Relaxed crystal structures

HfZrO4 (Pban), relaxed in HSE06:
{"group": "Pban", "origin": 1, "cell": {"a": 5.194, "b": 5.067, "c": 5.066}, "sites": [["Hf", "2a", 0, 0, 0], ["Zr", "2c", 0.5, 0, 0.5], ["O", "8m", 0.3016, 0.2501, 0.2492]]}

Sr4HfTi3O12 (P4/mnc), relaxed in HSE06:
{"group": "P4/mnc", "cell": {"a": 7.869, "c": 7.938}, "sites": [["Sr", "8g", 0.2498, 0.7498, 0.25], ["Hf", "2a", 0, 0, 0], ["Ti", "2b", 0, 0, 0.5], ["Ti", "4c", 0, 0.5, 0], ["O", "4e", 0, 0, 0.2576], ["O", "4d", 0, 0.5, 0.25], ["O", "8h", 0.2579, 0.0318, 0], ["O", "8h", 0.5299, 0.25, 0]]}

Ba4Ce3HfO12 (R-3c), relaxed in HSE06:
{"group": "R-3c", "cell": {"a": 12.313, "c": 14.932}, "sites": [["Ba", "6a", 0, 0, 0.25], ["Ba", "18e", 0.5009, 0, 0.25], ["Hf", "6b", 0, 0, 0], ["Ce", "18d", 0.5, 0, 0], ["O", "18e", 0.2821, 0, 0.25], ["O", "18e", 0.781, 0, 0.25], ["O", "36f", 0.2816, 0.5065, 0.2475]]}

Pb4HfTi3O12 (R3m), relaxed in HSE06:
{"group": "R3m", "cell": {"a": 11.301, "c": 7.052}, "sites": [["Pb", "3a", 0, 0, 0.568], ["Pb", "9b", 0.5021, 0.4979, 0.5771], ["Hf", "3a", 0, 0, 0.032], ["Ti", "9b", 0.4974, 0.5026, 0.0475], ["O", "9b", 0.0893, 0.9107, 0.1783], ["O", "9b", 0.917, 0.083, 0.834], ["O", "18c", 0.5822, 0.9158, 0.1717]]}

Cs2HfW3O12 (P4332), relaxed in r2SCAN:
{"group": "P4_332", "cell": {"a": 10.427}, "sites": [["Cs", "8c", -0.0056, -0.0056, -0.0056], ["Hf", "4b", 0.625, 0.625, 0.625], ["W", "12d", 0.125, 0.3753, 0.8747], ["O", "24e", 0.6855, 0.4876, 0.4975], ["O", "24e", 0.3151, 0.4959, 0.4921]]}

Ca4HfTi3O12 (P21/c), relaxed in HSE06:
{"group": "P2_1/n", "cell": {"a": 7.73, "b": 7.705, "c": 7.73, "beta": 88.81}, "sites": [["Ca", "4e", 0.7785, 0.2514, 0.2689], ["Ca", "4e", 0.2659, 0.2459, 0.2761], ["Hf", "2a", 0, 0, 0], ["Ti", "2d", 0, 0, 0.5], ["Ti", "2c", 0.5, 0, 0.5], ["Ti", "2b", 0.5, 0, 0], ["O", "4e", 0.03, 0.2582, 0.945], ["O", "4e", 0.0423, 0.0443, 0.2575], ["O", "4e", 0.7413, 0.0446, 0.044], ["O", "4e", 0.9483, 0.2501, 0.5293], ["O", "4e", 0.5417, 0.0438, 0.7497], ["O", "4e", 0.2496, 0.0417, 0.5408]]}

Ba4ThHf3O12 (P4/mnc), relaxed in HSE06:
{"group": "P4/mnc", "cell": {"a": 8.495, "c": 8.582}, "sites": [["Ba", "8g", 0.2495, 0.7495, 0.25], ["Th", "2a", 0, 0, 0], ["Hf", "2b", 0, 0, 0.5], ["Hf", "4c", 0, 0.5, 0], ["O", "4e", 0, 0, 0.262], ["O", "4d", 0, 0.5, 0.25], ["O", "8h", 0.2626, 0.0397, 0], ["O", "8h", 0.5336, 0.2499, 0]]}

Sr4HfTi3O12 (I41/a), relaxed in HSE06:
{"group": "I4_1/a", "origin": 2, "cell": {"a": 11.127, "c": 15.867}, "sites": [["Sr", "4a", 0, 0.25, 0.125], ["Sr", "4b", 0, 0.25, 0.625], ["Sr", "8e", 0, 0.25, 0.3804], ["Sr", "16f", 0.2559, -0.0043, 0.1252], ["Hf", "8c", 0, 0, 0], ["Ti", "8d", 0, 0, 0.5], ["Ti", "16f", 0.2518, 0.2512, 0.9987], ["O", "16f", 0.0003, -0.0006, 0.1295], ["O", "16f", 0.1132, 0.1466, -0.0018], ["O", "16f", 0.8525, 0.1105, -0.0006], ["O", "16f", 0.5005, -0.0011, 0.1239], ["O", "16f", 0.61, 0.1369, -0.0013], ["O", "16f", 0.3635, 0.1129, -0.0002]]}
